Relaxed structures from a DFT study of an adlayer of IrCp on Ir(111)

They can include metastable forms and reference structures, such as a clean host or a free molecule. Learned potentials proposed many of the starting structures, and made any amorphous part.

A slab (C20H20Ir100), relaxed in rev-vdW-DF2 with the first 64 atoms held:
140
Lattice="10.9144 0 0 -5.4572 9.4522 0 0 0 30" pbc="T T F"
Ir 1.364 0.788 6
Ir 4.093 0.788 6
Ir 6.822 0.788 6
Ir 9.55 0.788 6
Ir 0 3.151 6
Ir 2.729 3.151 6
Ir 5.457 3.151 6
Ir 8.186 3.151 6
Ir -1.364 5.514 6
Ir 1.364 5.514 6
Ir 4.093 5.514 6
Ir 6.822 5.514 6
Ir -2.729 7.877 6
Ir 0 7.877 6
Ir 2.729 7.877 6
Ir 5.457 7.877 6
Ir 0 0 8.228
Ir 2.729 0 8.228
Ir 5.457 0 8.228
Ir 8.186 0 8.228
Ir -1.364 2.363 8.228
Ir 1.364 2.363 8.228
Ir 4.093 2.363 8.228
Ir 6.822 2.363 8.228
Ir -2.729 4.726 8.228
Ir 0 4.726 8.228
Ir 2.729 4.726 8.228
Ir 5.457 4.726 8.228
Ir -4.093 7.089 8.228
Ir -1.364 7.089 8.228
Ir 1.364 7.089 8.228
Ir 4.093 7.089 8.228
Ir 0 1.575 10.456
Ir 2.729 1.575 10.456
Ir 5.457 1.575 10.456
Ir 8.186 1.575 10.456
Ir -1.364 3.938 10.456
Ir 1.364 3.938 10.456
Ir 4.093 3.938 10.456
Ir 6.822 3.938 10.456
Ir -2.729 6.301 10.456
Ir 0 6.301 10.456
Ir 2.729 6.301 10.456
Ir 5.457 6.301 10.456
Ir -4.093 8.665 10.456
Ir -1.364 8.665 10.456
Ir 1.364 8.665 10.456
Ir 4.093 8.665 10.456
Ir 1.364 0.788 12.684
Ir 4.093 0.788 12.684
Ir 6.822 0.788 12.684
Ir 9.55 0.788 12.684
Ir 0 3.151 12.684
Ir 2.729 3.151 12.684
Ir 5.457 3.151 12.684
Ir 8.186 3.151 12.684
Ir -1.364 5.514 12.684
Ir 1.364 5.514 12.684
Ir 4.093 5.514 12.684
Ir 6.822 5.514 12.684
Ir -2.729 7.877 12.684
Ir 0 7.877 12.684
Ir 2.729 7.877 12.684
Ir 5.457 7.877 12.684
Ir 0.011 0.001 14.915
Ir 2.729 -0.001 14.904
Ir -1.363 2.372 14.908
Ir 1.366 2.36 14.906
Ir 4.101 2.369 14.906
Ir 6.821 2.358 14.904
Ir -2.717 4.728 14.915
Ir 0.001 4.725 14.904
Ir 2.739 4.722 14.918
Ir 5.455 4.725 14.899
Ir -4.091 7.098 14.908
Ir -1.363 7.086 14.905
Ir 1.372 7.095 14.905
Ir 4.093 7.084 14.904
Ir 0.01 9.449 14.917
Ir 2.726 9.451 14.898
Ir 2.788 1.533 17.133
Ir 8.225 1.546 17.142
Ir -1.349 3.933 17.07
Ir 4.11 3.929 17.069
Ir 1.375 3.962 17.115
Ir 6.825 3.988 17.085
Ir 0.062 6.257 17.13
Ir 5.5 6.271 17.141
Ir -4.077 8.659 17.07
Ir -1.354 8.69 17.112
Ir 1.381 8.655 17.067
Ir 4.095 8.712 17.086
Ir -0.025 1.547 17.155
Ir 5.438 1.546 17.169
Ir -2.75 6.276 17.159
Ir 2.711 6.273 17.172
Ir 1.408 2.292 19.143
Ir 6.847 2.429 19.136
Ir -1.295 7.031 19.141
Ir 4.134 7.15 19.139
H 9.816 0.444 19.96
H 7.196 5.163 19.966
H 2.959 4.504 20.091
H 0.423 9.128 20.057
H -4.391 8.352 20.205
H -1.656 3.507 20.294
C 7.134 4.181 20.432
H 0.295 4.581 20.432
C 4.37 8.913 20.428
H -2.219 9.425 20.39
C 2.359 3.701 20.521
C -0.235 8.38 20.5
C 8.244 3.299 20.618
C 5.534 8.091 20.569
C 0.928 3.747 20.709
C -1.656 8.545 20.684
H 3.814 2.018 20.785
H 1.082 6.591 20.797
C 2.801 2.391 20.883
C 5.944 3.517 20.882
H 4.946 3.937 20.857
C 0.098 7.041 20.878
C 3.239 8.189 20.928
H 2.22 8.553 20.959
C 5.113 6.835 21.119
C 7.736 2.068 21.151
C 0.506 2.475 21.21
C -2.182 7.322 21.209
C 1.658 1.635 21.305
C 6.315 2.203 21.313
C -1.104 6.391 21.315
C 3.694 6.896 21.337
H 8.319 1.198 21.43
H 5.751 5.997 21.371
H -0.499 2.188 21.495
H -3.208 7.125 21.497
H 1.656 0.612 21.669
H 5.657 1.449 21.738
H -1.193 5.378 21.696
H 3.089 6.112 21.789

A slab (C25H25Ir101), relaxed in rev-vdW-DF2 with the first 64 atoms held:
151
Lattice="10.9144 0 0 -5.4572 9.4522 0 0 0 30" pbc="T T F"
Ir 1.364 0.788 6
Ir 4.093 0.788 6
Ir 6.822 0.788 6
Ir 9.55 0.788 6
Ir 0 3.151 6
Ir 2.729 3.151 6
Ir 5.457 3.151 6
Ir 8.186 3.151 6
Ir -1.364 5.514 6
Ir 1.364 5.514 6
Ir 4.093 5.514 6
Ir 6.822 5.514 6
Ir -2.729 7.877 6
Ir 0 7.877 6
Ir 2.729 7.877 6
Ir 5.457 7.877 6
Ir 0 0 8.228
Ir 2.729 0 8.228
Ir 5.457 0 8.228
Ir 8.186 0 8.228
Ir -1.364 2.363 8.228
Ir 1.364 2.363 8.228
Ir 4.093 2.363 8.228
Ir 6.822 2.363 8.228
Ir -2.729 4.726 8.228
Ir 0 4.726 8.228
Ir 2.729 4.726 8.228
Ir 5.457 4.726 8.228
Ir -4.093 7.089 8.228
Ir -1.364 7.089 8.228
Ir 1.364 7.089 8.228
Ir 4.093 7.089 8.228
Ir 0 1.575 10.456
Ir 2.729 1.575 10.456
Ir 5.457 1.575 10.456
Ir 8.186 1.575 10.456
Ir -1.364 3.938 10.456
Ir 1.364 3.938 10.456
Ir 4.093 3.938 10.456
Ir 6.822 3.938 10.456
Ir -2.729 6.301 10.456
Ir 0 6.301 10.456
Ir 2.729 6.301 10.456
Ir 5.457 6.301 10.456
Ir -4.093 8.665 10.456
Ir -1.364 8.665 10.456
Ir 1.364 8.665 10.456
Ir 4.093 8.665 10.456
Ir 1.364 0.788 12.684
Ir 4.093 0.788 12.684
Ir 6.822 0.788 12.684
Ir 9.55 0.788 12.684
Ir 0 3.151 12.684
Ir 2.729 3.151 12.684
Ir 5.457 3.151 12.684
Ir 8.186 3.151 12.684
Ir -1.364 5.514 12.684
Ir 1.364 5.514 12.684
Ir 4.093 5.514 12.684
Ir 6.822 5.514 12.684
Ir -2.729 7.877 12.684
Ir 0 7.877 12.684
Ir 2.729 7.877 12.684
Ir 5.457 7.877 12.684
Ir 2.745 0 14.902
Ir 5.451 -0.001 14.9
Ir 9.555 2.34 14.863
Ir 1.38 2.354 14.899
Ir 4.096 2.355 14.888
Ir 6.814 2.353 14.904
Ir -2.722 4.735 14.888
Ir 0.007 4.735 14.89
Ir 2.737 4.734 14.918
Ir 5.462 4.736 14.913
Ir -4.086 7.092 14.923
Ir 1.369 7.088 14.926
Ir 4.097 7.085 14.882
Ir 2.726 9.426 14.915
Ir 5.462 9.427 14.924
Ir -1.355 7.103 14.964
Ir -0.013 1.579 17.05
Ir 8.215 1.582 17.049
Ir -1.355 3.907 17.037
Ir 1.364 3.931 17.064
Ir 4.102 3.918 17.067
Ir 6.835 3.935 17.057
Ir 2.714 6.265 17.126
Ir 5.523 6.28 17.13
Ir -4.043 8.677 17.079
Ir 1.329 8.678 17.087
Ir 4.087 8.694 17.139
Ir 2.692 1.615 17.206
Ir 5.493 1.618 17.192
Ir -2.683 6.258 17.186
Ir -0.006 6.252 17.193
Ir -1.356 8.664 17.247
Ir 4.128 7.067 19.103
Ir -1.377 5.151 19.228
Ir 4.078 2.428 19.343
H 2.083 7.521 19.279
Ir 2.728 0.089 19.367
Ir 5.468 0.151 19.36
H 5.292 9.003 19.439
H 5.112 5.159 19.5
H -3.866 6.891 19.619
H 2.39 4.805 19.693
H 8.375 0.626 19.846
H -0.405 2.54 19.786
H 7.852 2.935 19.861
C 1.608 8.251 19.949
C 4.576 4.434 20.122
C -4.738 8.936 20.076
C 3.151 4.244 20.228
C -3.816 7.828 20.166
C 7.519 0.121 20.29
C -0.901 3.334 20.342
C 8.588 3.55 20.377
H -0.123 7.035 20.61
C 0.445 7.954 20.719
C 1.138 0.494 20.982
C 5.22 3.495 20.967
C 2.936 3.162 21.126
H 6.285 3.41 21.121
C -0.275 4.403 21.061
C -2.566 4.765 21.105
C -2.821 8.184 21.121
H 0.615 1.426 21.162
H 0.786 4.548 21.23
C 6.648 0.624 21.291
H 7.38 5.213 21.322
H 3.901 8.265 21.341
H 1.975 2.785 21.444
C 4.022 7.169 21.391
H -1.989 7.563 21.41
C 0.181 9.091 21.542
C 2.339 0.045 21.603
C 4.211 2.694 21.571
C -1.305 5.259 21.559
H 1.856 6.547 21.745
H 6.743 1.583 21.788
C 2.896 6.458 22.034
H 6.188 7.134 22.106
H -1.144 6.095 22.233
C 5.184 6.74 22.198
H 4.391 1.897 22.283
H -0.615 9.179 22.273
H 2.892 0.59 22.359
C 3.358 5.673 23.056
C 4.785 5.846 23.156
H 2.751 5.021 23.685
H 5.432 5.37 23.893

A slab (C25H25Ir101), relaxed in rev-vdW-DF2 with the first 64 atoms held:
151
Lattice="10.9144 0 0 -5.4572 9.4522 0 0 0 30" pbc="T T F"
Ir 1.364 0.788 6
Ir 4.093 0.788 6
Ir 6.822 0.788 6
Ir 9.55 0.788 6
Ir 0 3.151 6
Ir 2.729 3.151 6
Ir 5.457 3.151 6
Ir 8.186 3.151 6
Ir -1.364 5.514 6
Ir 1.364 5.514 6
Ir 4.093 5.514 6
Ir 6.822 5.514 6
Ir -2.729 7.877 6
Ir 0 7.877 6
Ir 2.729 7.877 6
Ir 5.457 7.877 6
Ir 0 0 8.228
Ir 2.729 0 8.228
Ir 5.457 0 8.228
Ir 8.186 0 8.228
Ir -1.364 2.363 8.228
Ir 1.364 2.363 8.228
Ir 4.093 2.363 8.228
Ir 6.822 2.363 8.228
Ir -2.729 4.726 8.228
Ir 0 4.726 8.228
Ir 2.729 4.726 8.228
Ir 5.457 4.726 8.228
Ir -4.093 7.089 8.228
Ir -1.364 7.089 8.228
Ir 1.364 7.089 8.228
Ir 4.093 7.089 8.228
Ir 0 1.575 10.456
Ir 2.729 1.575 10.456
Ir 5.457 1.575 10.456
Ir 8.186 1.575 10.456
Ir -1.364 3.938 10.456
Ir 1.364 3.938 10.456
Ir 4.093 3.938 10.456
Ir 6.822 3.938 10.456
Ir -2.729 6.301 10.456
Ir 0 6.301 10.456
Ir 2.729 6.301 10.456
Ir 5.457 6.301 10.456
Ir -4.093 8.665 10.456
Ir -1.364 8.665 10.456
Ir 1.364 8.665 10.456
Ir 4.093 8.665 10.456
Ir 1.364 0.788 12.684
Ir 4.093 0.788 12.684
Ir 6.822 0.788 12.684
Ir 9.55 0.788 12.684
Ir 0 3.151 12.684
Ir 2.729 3.151 12.684
Ir 5.457 3.151 12.684
Ir 8.186 3.151 12.684
Ir -1.364 5.514 12.684
Ir 1.364 5.514 12.684
Ir 4.093 5.514 12.684
Ir 6.822 5.514 12.684
Ir -2.729 7.877 12.684
Ir 0 7.877 12.684
Ir 2.729 7.877 12.684
Ir 5.457 7.877 12.684
Ir 2.745 0.001 14.902
Ir 9.558 2.34 14.863
Ir 1.381 2.358 14.898
Ir 4.098 2.355 14.888
Ir 6.815 2.35 14.905
Ir -2.724 4.733 14.889
Ir 0.005 4.736 14.888
Ir 2.737 4.738 14.92
Ir 5.461 4.732 14.911
Ir -4.088 7.089 14.926
Ir 1.367 7.093 14.922
Ir 4.098 7.085 14.882
Ir 2.733 9.426 14.916
Ir 5.469 9.427 14.924
Ir -0.007 9.451 14.9
Ir -1.361 7.103 14.964
Ir -0.007 1.582 17.048
Ir -1.358 3.908 17.038
Ir 8.221 1.58 17.051
Ir 1.368 3.936 17.062
Ir 4.106 3.917 17.067
Ir 6.839 3.929 17.058
Ir 2.688 6.287 17.13
Ir 5.501 6.261 17.127
Ir -4.037 8.673 17.084
Ir 1.335 8.681 17.082
Ir 4.114 8.692 17.139
Ir 2.702 1.629 17.198
Ir 5.505 1.604 17.2
Ir -2.693 6.254 17.201
Ir -0.015 6.256 17.179
Ir -1.353 8.664 17.247
Ir 4.096 7.059 19.103
Ir -1.325 5.149 19.228
Ir 4.14 2.426 19.342
H 6.133 7.521 19.275
Ir 5.488 0.085 19.365
Ir 2.746 0.155 19.363
H 2.922 9.005 19.447
H 3.1 5.155 19.493
H 1.171 6.892 19.623
H 5.824 4.806 19.694
H -0.168 0.622 19.845
H 8.588 2.553 19.787
H 0.337 2.917 19.872
C -4.311 8.252 19.946
C 3.636 4.431 20.116
C 2.037 8.938 20.083
C 5.061 4.244 20.229
C 1.117 7.829 20.171
C 0.69 0.121 20.288
C -1.822 3.342 20.344
C -0.394 3.54 20.384
H -2.576 7.039 20.606
C -3.146 7.957 20.714
C 7.072 0.496 20.986
C 2.991 3.491 20.96
C 5.276 3.165 21.129
H 1.926 3.403 21.108
C -2.437 4.42 21.059
C -0.142 4.755 21.109
C 0.12 8.183 21.123
H 7.592 1.429 21.168
H 7.417 4.577 21.227
C 1.559 0.624 21.29
H 0.83 5.193 21.324
H 4.282 8.261 21.346
C 4.178 7.163 21.393
H -0.712 7.561 21.41
H 6.237 2.791 21.452
C -2.885 9.094 21.54
C 5.871 0.044 21.605
C 4 2.694 21.57
C -1.398 5.263 21.559
H 1.461 1.582 21.789
H 6.353 6.585 21.764
C 5.313 6.472 22.043
H 2.007 7.082 22.089
H -1.55 6.101 22.233
C 3.019 6.71 22.191
H 3.819 1.899 22.284
H -2.089 9.182 22.271
H 5.314 0.588 22.36
C 4.858 5.677 23.06
C 3.428 5.822 23.15
H 5.473 5.038 23.695
H 2.784 5.329 23.88

A slab (C25H25Ir101), relaxed in rev-vdW-DF2 with the first 64 atoms held:
151
Lattice="10.9144 0 0 -5.4572 9.4522 0 0 0 30" pbc="T T F"
Ir 1.364 0.788 6
Ir 4.093 0.788 6
Ir 6.822 0.788 6
Ir 9.55 0.788 6
Ir 0 3.151 6
Ir 2.729 3.151 6
Ir 5.457 3.151 6
Ir 8.186 3.151 6
Ir -1.364 5.514 6
Ir 1.364 5.514 6
Ir 4.093 5.514 6
Ir 6.822 5.514 6
Ir -2.729 7.877 6
Ir 0 7.877 6
Ir 2.729 7.877 6
Ir 5.457 7.877 6
Ir 0 0 8.228
Ir 2.729 0 8.228
Ir 5.457 0 8.228
Ir 8.186 0 8.228
Ir -1.364 2.363 8.228
Ir 1.364 2.363 8.228
Ir 4.093 2.363 8.228
Ir 6.822 2.363 8.228
Ir -2.729 4.726 8.228
Ir 0 4.726 8.228
Ir 2.729 4.726 8.228
Ir 5.457 4.726 8.228
Ir -4.093 7.089 8.228
Ir -1.364 7.089 8.228
Ir 1.364 7.089 8.228
Ir 4.093 7.089 8.228
Ir 0 1.575 10.456
Ir 2.729 1.575 10.456
Ir 5.457 1.575 10.456
Ir 8.186 1.575 10.456
Ir -1.364 3.938 10.456
Ir 1.364 3.938 10.456
Ir 4.093 3.938 10.456
Ir 6.822 3.938 10.456
Ir -2.729 6.301 10.456
Ir 0 6.301 10.456
Ir 2.729 6.301 10.456
Ir 5.457 6.301 10.456
Ir -4.093 8.665 10.456
Ir -1.364 8.665 10.456
Ir 1.364 8.665 10.456
Ir 4.093 8.665 10.456
Ir 1.364 0.788 12.684
Ir 4.093 0.788 12.684
Ir 6.822 0.788 12.684
Ir 9.55 0.788 12.684
Ir 0 3.151 12.684
Ir 2.729 3.151 12.684
Ir 5.457 3.151 12.684
Ir 8.186 3.151 12.684
Ir -1.364 5.514 12.684
Ir 1.364 5.514 12.684
Ir 4.093 5.514 12.684
Ir 6.822 5.514 12.684
Ir -2.729 7.877 12.684
Ir 0 7.877 12.684
Ir 2.729 7.877 12.684
Ir 5.457 7.877 12.684
Ir 0.002 0.001 14.901
Ir 8.182 0 14.913
Ir -1.357 2.363 14.89
Ir 1.365 2.351 14.922
Ir 4.098 2.36 14.909
Ir 6.823 2.357 14.913
Ir -2.725 4.725 14.909
Ir -0.002 4.72 14.934
Ir 2.732 4.713 14.916
Ir 5.46 4.719 14.893
Ir -1.359 7.085 14.898
Ir 1.376 7.08 14.92
Ir 4.102 7.08 14.892
Ir 6.825 7.079 14.914
Ir -2.72 9.448 14.888
Ir -0.002 9.448 14.902
Ir 2.733 1.583 17.127
Ir 5.489 1.597 17.122
Ir 8.18 1.561 17.099
Ir 1.369 3.926 17.086
Ir 6.832 3.938 17.07
Ir -1.355 4.003 17.146
Ir -2.74 6.295 17.13
Ir 0.023 6.29 17.105
Ir 5.452 6.282 17.137
Ir -4.115 8.649 17.074
Ir 1.396 8.651 17.121
Ir 4.09 8.665 17.05
Ir 0.062 1.54 17.157
Ir 4.105 3.921 17.185
Ir 2.774 6.281 17.156
Ir -1.359 8.652 17.15
Ir 4.141 0.87 19.195
Ir -1.262 2.455 19.15
Ir 4.192 5.488 19.184
Ir -0.081 8.004 19.325
Ir -2.743 8.084 19.3
H 5.206 7.93 19.381
H 1.382 5.39 19.52
H 2.812 7.673 19.712
H 7.095 1.418 19.895
H 5.4 2.95 20.044
H 2.719 3.124 19.972
H 6.614 5.707 19.989
C 6.064 7.877 20.045
C 1.122 6.265 20.108
C 1.877 7.475 20.224
C 7.991 1.801 20.381
C 6.81 6.702 20.373
H 1.012 0.579 20.452
C 4.731 2.307 20.63
H 7.548 3.998 20.581
C -4.195 8.995 20.64
H 3.814 9.402 20.64
C 3.295 2.551 20.699
C 8.232 3.17 20.74
C 9.139 1.018 20.768
H -0.871 5.708 20.878
C -0.067 6.426 20.874
C 1.188 8.345 21.122
C -0.812 1.918 21.305
C -1.364 3.239 21.28
C -3.08 7.078 21.288
H 3.194 5.082 21.401
C 4.154 5.639 21.404
C -0.014 7.698 21.539
C -3.124 8.495 21.456
H 1.527 9.314 21.455
H 0.147 1.655 21.732
H -0.858 4.107 21.685
H -2.417 6.391 21.8
C 5.094 1.726 21.911
H 3.365 7.734 21.902
C 2.861 2.181 21.988
H 5.539 3.925 21.98
C 5.232 4.948 22.141
C 4.091 6.956 22.086
H -2.478 9.11 22.071
H 6.103 1.469 22.222
H -0.729 8.11 22.241
H 1.853 2.293 22.381
C 3.964 1.678 22.721
C 5.753 5.773 23.103
C 5.039 7.022 23.072
H 3.932 1.316 23.749
H 5.215 7.875 23.728
H 6.56 5.517 23.791

A slab (C25H25Ir101), relaxed in rev-vdW-DF2 with the first 64 atoms held:
151
Lattice="10.9144 0 0 -5.4572 9.4522 0 0 0 30" pbc="T T F"
Ir 1.364 0.788 6
Ir 4.093 0.788 6
Ir 6.822 0.788 6
Ir 9.55 0.788 6
Ir 0 3.151 6
Ir 2.729 3.151 6
Ir 5.457 3.151 6
Ir 8.186 3.151 6
Ir -1.364 5.514 6
Ir 1.364 5.514 6
Ir 4.093 5.514 6
Ir 6.822 5.514 6
Ir -2.729 7.877 6
Ir 0 7.877 6
Ir 2.729 7.877 6
Ir 5.457 7.877 6
Ir 0 0 8.228
Ir 2.729 0 8.228
Ir 5.457 0 8.228
Ir 8.186 0 8.228
Ir -1.364 2.363 8.228
Ir 1.364 2.363 8.228
Ir 4.093 2.363 8.228
Ir 6.822 2.363 8.228
Ir -2.729 4.726 8.228
Ir 0 4.726 8.228
Ir 2.729 4.726 8.228
Ir 5.457 4.726 8.228
Ir -4.093 7.089 8.228
Ir -1.364 7.089 8.228
Ir 1.364 7.089 8.228
Ir 4.093 7.089 8.228
Ir 0 1.575 10.456
Ir 2.729 1.575 10.456
Ir 5.457 1.575 10.456
Ir 8.186 1.575 10.456
Ir -1.364 3.938 10.456
Ir 1.364 3.938 10.456
Ir 4.093 3.938 10.456
Ir 6.822 3.938 10.456
Ir -2.729 6.301 10.456
Ir 0 6.301 10.456
Ir 2.729 6.301 10.456
Ir 5.457 6.301 10.456
Ir -4.093 8.665 10.456
Ir -1.364 8.665 10.456
Ir 1.364 8.665 10.456
Ir 4.093 8.665 10.456
Ir 1.364 0.788 12.684
Ir 4.093 0.788 12.684
Ir 6.822 0.788 12.684
Ir 9.55 0.788 12.684
Ir 0 3.151 12.684
Ir 2.729 3.151 12.684
Ir 5.457 3.151 12.684
Ir 8.186 3.151 12.684
Ir -1.364 5.514 12.684
Ir 1.364 5.514 12.684
Ir 4.093 5.514 12.684
Ir 6.822 5.514 12.684
Ir -2.729 7.877 12.684
Ir 0 7.877 12.684
Ir 2.729 7.877 12.684
Ir 5.457 7.877 12.684
Ir 0.001 0.009 14.906
Ir 2.735 0.004 14.887
Ir 8.187 0.003 14.918
Ir -1.361 2.358 14.89
Ir 1.368 2.362 14.913
Ir 4.098 2.361 14.906
Ir 6.821 2.362 14.913
Ir -2.724 4.727 14.917
Ir 0.002 4.725 14.921
Ir 2.737 4.715 14.906
Ir 5.458 4.719 14.895
Ir -4.088 7.082 14.916
Ir -1.359 7.086 14.903
Ir 1.374 7.076 14.922
Ir 4.101 7.081 14.903
Ir 0 9.45 14.897
Ir 8.155 1.544 17.136
Ir 2.703 1.598 17.127
Ir 5.502 1.59 17.136
Ir 1.366 3.941 17.078
Ir 6.826 3.941 17.07
Ir -1.356 3.987 17.098
Ir -2.737 6.303 17.14
Ir 0.026 6.285 17.144
Ir 5.456 6.284 17.145
Ir -1.36 8.643 17.134
Ir 1.39 8.648 17.092
Ir -4.11 8.652 17.079
Ir 4.101 8.66 17.055
Ir 0.06 1.538 17.156
Ir 4.102 3.91 17.189
Ir 2.768 6.272 17.166
Ir 4.096 0.935 19.144
Ir -1.337 2.373 19.124
Ir 4.206 5.466 19.181
Ir -0.072 8.036 19.314
Ir -2.729 8.119 19.3
H 5.218 7.832 19.472
H 2.905 8.198 19.514
H 1.742 5.784 19.854
H -2.246 4.954 19.979
H 6.744 5.714 20.146
C 6.095 7.852 20.111
C 2.018 7.994 20.104
H 4.616 3.04 20.169
C 1.403 6.713 20.308
H 0.916 0.582 20.421
H 1.985 2.944 20.403
C -1.953 4.017 20.445
H 7.049 2.846 20.507
C 6.908 6.733 20.47
C -4.214 9.026 20.64
C 8.114 2.895 20.721
H 0.279 4.273 20.659
H 6.835 0.576 20.768
C 4.097 2.264 20.787
C -0.603 3.656 20.788
C 1.235 8.958 20.807
C 2.706 2.591 21.14
C 8.949 1.837 21.219
C 0.302 6.88 21.203
C -0.62 2.315 21.269
C -2.966 7.205 21.331
H 3.302 4.871 21.37
C 4.193 5.537 21.364
C -3.087 8.625 21.439
H 8.646 0.846 21.543
C 0.193 8.269 21.518
H -0.324 6.082 21.583
H 0.225 1.768 21.662
H 5.781 3.97 21.828
H -2.24 6.577 21.831
H 3.187 7.514 21.937
H -2.462 9.303 22.014
C 4.715 1.862 22.058
C 5.353 4.936 22.06
C 3.997 6.813 22.095
H 5.767 1.628 22.208
H -0.529 8.739 22.175
C 2.521 2.36 22.482
C 3.77 1.908 23.05
H 1.606 2.509 23.054
C 5.79 5.772 23.053
C 4.945 6.937 23.076
H 6.632 5.584 23.719
H 5.037 7.773 23.77
H 3.932 1.676 24.103
